Relaxed surfaces of KGe3As3 (Pbam)

Miller indices refer to the conventional cell with roughly a = 10.4 Å, b = 19.0 Å, c = 3.8 Å. A slab's termination, or an adsorbate's site, needn't be the most stable one. Unless it was free, the lattice is the bulk crystal's, which may come from another functional.

A (010) slab (12 As, 12 Ge and 4 K atoms), relaxed in RPBE:
28
Lattice="3.8558 0 0 0 10.7703 0 0 0 33.9077" pbc="T T F"
As 1.928 4.182 7.725
K 0 6.963 8.366
Ge 0 3.457 9.054
As 0 0.979 9.548
Ge 1.928 1.062 11.141
As 1.928 7.74 11.134
Ge 0 4.171 11.496
Ge 0 6.576 12.252
Ge 1.928 9.789 12.604
As 1.928 3.068 12.673
As 0 9.84 14.19
Ge 0 7.357 14.65
K 0 3.559 15.858
As 1.928 6.64 16.002
As 1.928 1.254 17.906
K 0 8.944 18.05
Ge 0 1.972 19.258
As 0 4.454 19.718
As 1.928 8.453 21.235
Ge 1.928 4.404 21.304
Ge 0 1.191 21.656
Ge 0 9.556 22.412
As 1.928 2.355 22.774
Ge 1.928 6.447 22.767
As 0 6.364 24.36
Ge 0 8.842 24.854
K 0 1.578 25.541
As 1.928 9.567 26.182

A (010) slab with O added as an adsorbate (24 As, 24 Ge, 8 K and 1 O atoms), relaxed in RPBE with the first 44 atoms held:
57
Lattice="7.7116 0 0 0 10.7703 0 0 0 33.9077" pbc="T T F"
As 1.928 4.182 6.475
As 5.784 4.182 6.475
K 0 6.963 7.116
K 3.856 6.963 7.116
Ge 0 3.457 7.804
Ge 3.856 3.457 7.804
As 0 0.979 8.298
As 3.856 0.979 8.298
Ge 1.928 1.062 9.891
Ge 5.784 1.062 9.891
As 1.928 7.74 9.884
As 5.784 7.74 9.884
Ge 0 4.171 10.246
Ge 3.856 4.171 10.246
Ge 0 6.576 11.002
Ge 3.856 6.576 11.002
As 1.928 3.068 11.423
As 5.784 3.068 11.423
Ge 1.928 9.789 11.354
Ge 5.784 9.789 11.354
As 0 9.84 12.94
As 3.856 9.84 12.94
Ge 0 7.357 13.4
Ge 3.856 7.357 13.4
K 0 3.559 14.608
K 3.856 3.559 14.608
As 1.928 6.64 14.752
As 5.784 6.64 14.752
As 1.928 1.254 16.656
As 5.784 1.254 16.656
K 0 8.944 16.8
K 3.856 8.944 16.8
Ge 0 1.972 18.008
Ge 3.856 1.972 18.008
As 0 4.454 18.468
As 3.856 4.454 18.468
As 1.928 8.453 19.985
As 5.784 8.453 19.985
Ge 1.928 4.404 20.054
Ge 5.784 4.404 20.054
Ge 0 1.191 20.406
Ge 3.856 1.191 20.406
Ge 0 9.556 21.162
Ge 3.856 9.556 21.162
As 1.929 2.358 21.523
As 5.783 2.354 21.526
Ge 1.93 6.45 21.511
Ge 5.785 6.446 21.506
As 3.862 6.351 23.102
As 7.709 6.358 23.103
Ge 3.88 8.82 23.595
Ge 7.685 8.828 23.597
K 3.883 1.798 24.426
K 7.698 1.752 24.41
As 5.78 9.606 24.901
O 1.947 0.379 25.193
As 1.932 9.395 25.162

A (010) slab with CO added as an adsorbate (24 As, 1 C, 24 Ge, 8 K and 1 O atoms), relaxed in RPBE with the first 44 atoms held:
58
Lattice="7.7116 0 0 0 10.7703 0 0 0 33.9077" pbc="T T F"
As 1.928 4.182 6.475
As 5.784 4.182 6.475
K 0 6.963 7.116
K 3.856 6.963 7.116
Ge 0 3.457 7.804
Ge 3.856 3.457 7.804
As 0 0.979 8.298
As 3.856 0.979 8.298
Ge 1.928 1.062 9.891
Ge 5.784 1.062 9.891
As 1.928 7.74 9.884
As 5.784 7.74 9.884
Ge 0 4.171 10.246
Ge 3.856 4.171 10.246
Ge 0 6.576 11.002
Ge 3.856 6.576 11.002
As 1.928 3.068 11.423
As 5.784 3.068 11.423
Ge 1.928 9.789 11.354
Ge 5.784 9.789 11.354
As 0 9.84 12.94
As 3.856 9.84 12.94
Ge 0 7.357 13.4
Ge 3.856 7.357 13.4
K 0 3.559 14.608
K 3.856 3.559 14.608
As 1.928 6.64 14.752
As 5.784 6.64 14.752
As 1.928 1.254 16.656
As 5.784 1.254 16.656
K 0 8.944 16.8
K 3.856 8.944 16.8
Ge 0 1.972 18.008
Ge 3.856 1.972 18.008
As 0 4.454 18.468
As 3.856 4.454 18.468
As 1.928 8.453 19.985
As 5.784 8.453 19.985
Ge 1.928 4.404 20.054
Ge 5.784 4.404 20.054
Ge 0 1.191 20.406
Ge 3.856 1.191 20.406
Ge 0 9.556 21.162
Ge 3.856 9.556 21.162
As 1.928 2.355 21.523
As 5.784 2.355 21.524
Ge 1.928 6.448 21.516
Ge 5.783 6.447 21.515
As 3.856 6.367 23.109
As 7.71 6.363 23.108
Ge 3.856 8.848 23.606
Ge 7.709 8.84 23.607
K 0.009 1.58 24.283
K 3.854 1.621 24.312
As 1.926 9.553 24.943
As 5.783 9.576 24.933
C 2.947 1.749 27.43
O 2.637 1.47 28.49

A (010) slab with CO added as an adsorbate (24 As, 1 C, 24 Ge, 8 K and 1 O atoms), relaxed in RPBE with the first 44 atoms held:
58
Lattice="7.7116 0 0 0 10.7703 0 0 0 33.9077" pbc="T T F"
As 1.928 4.182 6.475
As 5.784 4.182 6.475
K 0 6.963 7.116
K 3.856 6.963 7.116
Ge 0 3.457 7.804
Ge 3.856 3.457 7.804
As 0 0.979 8.298
As 3.856 0.979 8.298
Ge 1.928 1.062 9.891
Ge 5.784 1.062 9.891
As 1.928 7.74 9.884
As 5.784 7.74 9.884
Ge 0 4.171 10.246
Ge 3.856 4.171 10.246
Ge 0 6.576 11.002
Ge 3.856 6.576 11.002
As 1.928 3.068 11.423
As 5.784 3.068 11.423
Ge 1.928 9.789 11.354
Ge 5.784 9.789 11.354
As 0 9.84 12.94
As 3.856 9.84 12.94
Ge 0 7.357 13.4
Ge 3.856 7.357 13.4
K 0 3.559 14.608
K 3.856 3.559 14.608
As 1.928 6.64 14.752
As 5.784 6.64 14.752
As 1.928 1.254 16.656
As 5.784 1.254 16.656
K 0 8.944 16.8
K 3.856 8.944 16.8
Ge 0 1.972 18.008
Ge 3.856 1.972 18.008
As 0 4.454 18.468
As 3.856 4.454 18.468
As 1.928 8.453 19.985
As 5.784 8.453 19.985
Ge 1.928 4.404 20.054
Ge 5.784 4.404 20.054
Ge 0 1.191 20.406
Ge 3.856 1.191 20.406
Ge 0 9.556 21.162
Ge 3.856 9.556 21.162
As 1.929 2.355 21.524
As 5.783 2.355 21.525
Ge 1.928 6.448 21.515
Ge 5.785 6.448 21.515
As 0 6.363 23.108
As 3.857 6.372 23.105
Ge 0 8.841 23.608
Ge 3.857 8.851 23.606
K 0.003 1.571 24.276
K 3.854 1.618 24.333
As 1.927 9.565 24.938
As 5.785 9.567 24.938
C 3.616 4.102 26.551
O 3.565 4.939 27.318
